Relaxed crystal structures

YMn2B6 (Immm), relaxed in r2SCAN:
{"group": "Immm", "cell": {"a": 3.102, "b": 6.431, "c": 8.24}, "sites": [["Y", "2a", 0, 0, 0], ["Mn", "4j", 0.5, 0, 0.3443], ["B", "4h", 0, 0.1423, 0.5], ["B", "8l", 0, 0.2354, 0.3033]]}

Y6MnBi2 (P-62m), relaxed in r2SCAN:
{"group": "P-62m", "cell": {"a": 8.278, "c": 4.437}, "sites": [["Y", "3f", 0.4022, 0, 0], ["Y", "3g", 0.7617, 0, 0.5], ["Mn", "1a", 0, 0, 0], ["Bi", "2d", "1/3", "2/3", 0.5]]}

YMn2Ge2 (I4/mmm), relaxed in r2SCAN:
{"group": "I4/mmm", "cell": {"a": 4.08, "c": 10.899}, "sites": [["Y", "2a", 0, 0, 0], ["Mn", "4d", 0, 0.5, 0.25], ["Ge", "4e", 0, 0, 0.3843]]}

Y2Mn2Co15 (R-3m), relaxed in r2SCAN:
{"group": "R-3m", "cell": {"a": 8.346, "c": 12.151}, "sites": [["Y", "6c", 0, 0, 0.3498], ["Mn", "6c", 0, 0, 0.1049], ["Co", "9d", 0.5, 0, 0.5], ["Co", "18f", 0.2845, 0, 0], ["Co", "18h", 0.1648, 0.8352, 0.4835]]}
